Relaxed surfaces of La3Co8 (Im-3m)

Miller indices refer to the conventional cell with roughly a = 9.0 Å. A slab's termination, or an adsorbate's site, needn't be the most stable one. Unless it was free, the lattice is the bulk crystal's, which may come from another functional.

A (110) slab (32 Co and 12 La atoms, net moment 45.1 μB), relaxed in r2SCAN with the first 15 atoms held:
44
Lattice="7.7521 0 0 -2.584 7.3087 0 0 0 26.5352" pbc="T T F"
Co 3.876 0 12.386
Co 6.062 1.195 12.386
La 1.144 1.618 12.386
Co -1.292 3.654 12.386
La 4.024 5.691 12.386
Co -0.894 6.113 12.386
La 4.024 2.636 14.15
La 1.144 4.673 14.15
Co 0 0 14.456
Co 5.168 0.034 14.515
Co 6.859 2.425 14.515
Co -1.69 4.884 14.515
Co 0 7.275 14.515
Co 1.292 1.827 15.55
Co 3.876 5.482 15.55
La 6.16 1.126 7.599
La -0.992 6.183 7.599
Co 2.584 3.654 8.206
Co 3.394 1.206 8.45
Co 0.006 3.602 8.45
Co 5.163 3.707 8.45
Co 1.774 6.103 8.45
Co 1.214 1.717 9.139
Co 3.954 5.592 9.139
Co 0 0 10.23
Co 5.238 0.076 10.261
Co 6.843 2.345 10.261
Co -1.675 4.964 10.261
Co -0.07 7.233 10.261
La 4.009 2.647 10.627
La 1.159 4.662 10.627
Co 3.347 1.152 16.477
Co -0.03 3.54 16.477
Co 5.198 3.769 16.477
Co 1.821 6.157 16.477
Co 2.584 3.654 16.661
La 6.347 0.994 17.116
La -1.179 6.315 17.116
Co 4.262 2.468 18.219
Co 0.906 4.841 18.219
Co 3.876 0 18.491
Co -1.292 3.654 18.491
La 1.55 2.192 19.046
La 3.618 5.116 19.046

A (100) slab (48 Co and 18 La atoms, net moment 68.3 μB), relaxed in r2SCAN with the first 22 atoms held:
66
Lattice="8.9514 0 0 0 8.9514 0 0 0 27.603" pbc="T T F"
Co 4.476 1.464 12.296
Co 1.464 4.476 12.296
Co 7.487 4.476 12.296
Co 4.476 7.487 12.296
La 4.476 4.476 12.813
Co 2.238 2.238 13.07
Co 6.714 2.238 13.07
Co 2.238 6.714 13.07
Co 6.714 6.714 13.07
La 0 0 13.326
Co 3.012 0 13.843
Co 5.94 0 13.843
Co 0 3.012 13.843
Co 0 5.94 13.843
Co 1.464 1.464 15.307
Co 7.487 1.464 15.307
La 4.476 1.981 15.307
La 1.981 4.476 15.307
La 6.97 4.476 15.307
La 4.476 6.97 15.307
Co 1.464 7.487 15.307
Co 7.487 7.487 15.307
La 0 0 7.655
Co 3.298 0 8.216
Co 5.654 0 8.216
Co 0 3.298 8.216
La 4.476 4.476 8.219
Co 0 5.654 8.216
Co 2.261 2.261 8.666
Co 6.69 2.261 8.666
Co 2.261 6.69 8.666
Co 6.69 6.69 8.666
Co 4.476 1.729 9.409
Co 1.729 4.476 9.409
Co 7.223 4.476 9.409
Co 4.476 7.223 9.409
La 2.458 0 10.768
La 6.493 0 10.768
La 0 2.458 10.768
Co 3.053 3.053 10.84
Co 5.898 3.053 10.84
Co 3.053 5.898 10.84
Co 5.898 5.898 10.84
La 0 6.493 10.768
Co 2.94 0 16.768
Co 6.012 0 16.768
Co 0 2.94 16.768
Co 0 6.012 16.768
La 0 0 17.405
La 4.476 4.476 17.467
Co 2.177 2.177 17.602
Co 6.774 2.177 17.602
Co 2.177 6.774 17.602
Co 6.774 6.774 17.602
Co 4.476 1.337 18.292
Co 1.337 4.476 18.292
Co 7.615 4.476 18.292
Co 4.476 7.615 18.292
Co 3.209 3.209 19.401
Co 5.742 3.209 19.401
Co 3.209 5.742 19.401
Co 5.742 5.742 19.401
La 2.708 0 19.923
La 6.243 0 19.923
La 0 2.708 19.923
La 0 6.243 19.923

A (310) slab (64 Co and 24 La atoms, net moment 91.4 μB), relaxed in r2SCAN with the first 32 atoms held:
88
Lattice="8.9514 0 0 -4.4757 14.1533 0 0 0 26.9627" pbc="T T F"
La 4.476 10.534 11.602
Co 1.464 0.952 12.04
Co 7.487 0.952 12.04
La 2.495 5.661 12.066
La 6.457 5.661 12.066
Co -1.464 10.37 12.092
Co 1.464 10.37 12.092
Co -2.238 12.738 12.066
Co 2.238 12.738 12.066
La 4.476 0.789 12.53
La 0 8.028 12.855
Co 4.476 3.809 12.992
Co 3.012 8.518 13.018
Co 5.94 8.518 13.018
Co 4.476 13.227 13.045
Co 2.238 2.831 13.481
Co 6.714 2.831 13.481
Co 4.476 6.587 13.918
Co -3.012 11.296 13.944
Co 3.012 11.296 13.944
Co 0 1.852 13.971
La 0 11.787 14.108
La 0 4.872 14.433
La 1.981 0 14.897
La 6.97 0 14.897
Co 3.012 4.709 14.923
Co 5.94 4.709 14.923
Co -2.238 7.077 14.897
Co 2.238 7.077 14.897
Co -1.464 9.444 14.87
Co 1.464 9.444 14.87
La 4.476 9.281 15.361
La 4.391 7.713 7.922
La -0.179 5.742 8.004
Co 6.388 0.062 8.061
La 4.311 2.1 8.328
Co 0.049 2.93 8.584
Co 0.043 13.207 8.803
Co -1.199 7.853 8.922
La -1.79 10.918 8.888
La 1.819 11.045 8.909
Co 1.229 7.909 8.995
Co 2.27 4.128 9.276
Co 6.585 4.103 9.258
Co 7.098 1.836 9.391
Co 5.92 6.43 9.505
Co 3.016 6.456 9.508
Co 1.806 1.843 9.607
La -4.383 13.866 9.67
Co 4.45 4.587 10.189
Co -0.009 9.474 10.328
Co -1.469 14.088 10.329
Co 1.526 14.12 10.35
Co -2.322 8.531 10.761
Co 2.357 8.564 10.767
Co -0.012 12.133 11.086
Co 3.118 2.826 11.206
Co 5.841 2.779 11.151
La -0.038 3.381 11.21
Co 4.485 7.543 11.225
Co 4.485 12.272 15.738
La 4.437 2.28 15.753
Co 7.594 2.835 15.756
Co 1.365 2.882 15.812
Co -0.012 7.682 15.877
Co -2.322 11.284 16.202
Co 2.357 11.251 16.196
Co -1.469 5.726 16.633
Co 1.526 5.695 16.613
Co -0.009 10.34 16.635
Co -0.025 1.074 16.773
La 4.569 5.949 17.293
Co 6.281 3.819 17.355
Co -3.031 13.385 17.458
Co 3.016 13.359 17.455
Co 2.622 3.825 17.571
Co 6.745 1.534 17.686
Co 2.109 1.558 17.705
Co 1.229 11.906 17.967
Co -1.199 11.962 18.041
La 1.819 8.77 18.054
La -1.79 8.897 18.074
Co 0.043 6.607 18.16
Co 4.525 2.731 18.378
La -0.164 3.561 18.635
Co 1.912 5.599 18.901
La 4.391 12.102 19.041
La -0.179 14.072 18.959

A (111) slab (64 Co and 24 La atoms, net moment 92.2 μB), relaxed in r2SCAN:
88
Lattice="12.6591 0 0 6.3296 10.9631 0 0 0 25.9761" pbc="T T F"
La 2.641 0.897 8.32
La 10.561 1.838 8.32
La 5.786 8.227 8.32
Co 8.298 0.195 8.421
Co 2.35 3.679 8.421
Co 8.341 7.089 8.421
Co 6.16 1.338 8.859
Co 8.42 4.666 8.859
Co 4.408 4.959 8.859
Co 6.33 3.654 9.019
La 10.882 6.132 9.053
La 14.567 6.359 9.053
La 12.528 9.436 9.053
Co 12.783 3.661 9.327
Co 9.438 9.026 9.327
Co 15.756 9.24 9.327
Co 8.324 2.34 9.614
Co 4.194 2.585 9.614
Co 6.471 6.039 9.614
Co 10.662 3.681 10.505
Co 16.799 7.393 10.505
Co 10.516 10.852 10.505
Co 14.815 3.746 10.652
Co 8.495 7.223 10.652
Co 14.667 10.958 10.652
Co 12.696 4.929 11.38
Co 10.58 8.467 11.38
Co 14.702 8.531 11.38
La 6.223 1.607 11.563
La 8.156 4.585 11.563
La 4.61 4.77 11.563
Co 12.659 7.309 11.633
Co 3.12 1.781 11.696
Co 9.557 1.811 11.696
La 12.707 1.967 11.654
Co 6.312 7.371 11.696
La 8.009 9.938 11.654
La 17.261 10.022 11.654
Co 10.585 6.09 12.097
Co 14.752 6.122 12.097
Co 12.641 9.714 12.097
Co 10.636 3.633 12.955
Co 14.682 3.675 13.021
Co 8.501 7.373 13.021
Co 16.854 7.394 12.955
Co 10.488 10.899 12.955
Co 14.794 10.878 13.021
Co 2.074 1.219 13.879
Co 10.567 1.187 13.879
Co 6.348 8.557 13.879
Co 0 0 14.343
La 12.611 5.342 14.322
Co 9.539 5.528 14.28
Co 15.761 5.497 14.28
La 10.98 8.334 14.322
La 14.386 8.25 14.322
Co 12.677 10.901 14.28
La 8.049 2.538 14.413
La 4.503 2.723 14.413
La 6.436 5.702 14.413
Co 12.622 2.38 14.596
Co 16.946 9.741 14.596
Co 8.409 9.805 14.596
Co 4.164 0.086 15.324
Co 10.503 3.563 15.324
Co 4.322 7.314 15.324
Co 14.656 3.627 15.471
Co 8.472 7.42 15.471
Co 14.849 10.879 15.471
Co 6.188 1.27 16.362
Co 8.465 4.724 16.362
Co 4.335 4.969 16.362
Co 12.536 3.648 16.649
Co 15.891 9.032 16.649
Co 9.55 9.246 16.649
La 10.751 0.95 16.924
La 1.777 1.177 16.924
La 6.461 8.836 16.924
Co 6.33 3.654 16.957
Co 8.251 2.35 17.117
Co 4.239 2.643 17.117
Co 6.499 5.971 17.117
Co 4.318 0.22 17.556
Co 10.31 3.63 17.556
Co 4.361 7.113 17.556
La 14.757 5.47 17.656
La 10.018 6.411 17.656
La 13.202 10.045 17.656

A (110) slab (64 Co and 24 La atoms, net moment 91.8 μB), relaxed in r2SCAN:
88
Lattice="7.7521 0 0 -2.584 14.6175 0 0 0 28.2991" pbc="T T F"
La 4.101 5.207 7.569
La 6.175 2.148 7.685
Co 6.481 6.989 8.043
Co 1.314 3.677 8.121
Co -0.816 4.741 8.452
Co 3.619 2.629 8.77
La 1.532 0.726 9.233
La 1.183 6.521 9.349
La 4.07 8.729 9.26
La 3.6 13.245 9.265
Co 5.135 3.981 9.846
Co 0.013 10.936 9.943
Co 4.433 0.871 10.041
Co 0.069 3.351 10.098
Co 2.383 3.94 10.15
Co 5.87 6.403 10.065
Co -0.876 8.623 10.066
Co 2.514 10.967 10.29
Co 5.22 11.002 10.26
Co 0.844 13.259 10.264
Co 6.53 1.583 10.819
Co 3.799 5.672 10.902
Co 1.296 9.093 10.961
Co -1.337 12.848 10.953
Co 2.564 0.047 12.03
Co 0.946 2.299 12.047
Co -0.025 7.282 12.007
Co 2.562 7.366 12.028
Co 2.677 14.466 12.038
Co -2.577 14.598 11.993
Co 1.645 5.025 12.099
Co 5.088 7.442 12.051
Co 3.5 9.679 12.055
Co 4.243 12.257 12.061
La 3.762 2.578 12.201
La 6.632 4.659 12.282
La -1.435 9.984 12.417
La 1.438 11.947 12.472
Co 3.934 0.011 14.15
Co 1.747 1.205 14.15
La 6.634 1.613 14.15
Co 1.323 3.629 14.15
La 3.725 5.672 14.15
Co 0.831 6.141 14.15
Co 6.406 7.298 14.15
Co 4.236 8.506 14.15
La 1.412 8.898 14.15
Co 3.89 10.962 14.15
La -1.427 13.042 14.15
Co 3.523 13.442 14.15
La 1.438 11.947 15.827
La -1.435 9.984 15.882
La 6.632 4.659 16.017
La 3.762 2.578 16.098
Co 1.645 5.025 16.2
Co 5.088 7.442 16.249
Co 3.5 9.679 16.244
Co 4.243 12.257 16.238
Co 2.564 0.047 16.269
Co 0.946 2.299 16.252
Co -0.025 7.282 16.292
Co 2.562 7.366 16.271
Co 2.677 14.466 16.262
Co -2.577 14.598 16.306
Co 1.296 9.093 17.338
Co -1.337 12.848 17.346
Co 3.799 5.672 17.397
Co 6.53 1.583 17.48
Co 2.514 10.967 18.009
Co 5.22 11.002 18.039
Co 0.844 13.259 18.035
Co 2.383 3.94 18.149
Co 0.069 3.351 18.201
Co 5.87 6.403 18.235
Co -0.876 8.623 18.233
Co 4.433 0.871 18.258
Co 0.013 10.936 18.356
Co 5.135 3.981 18.453
La 1.183 6.521 18.95
La 4.07 8.729 19.039
La 3.6 13.245 19.034
La 1.532 0.726 19.066
Co 3.619 2.629 19.53
Co -0.816 4.741 19.847
Co 1.314 3.677 20.178
Co 6.481 6.989 20.256
La 6.175 2.148 20.614
La 4.101 5.207 20.73
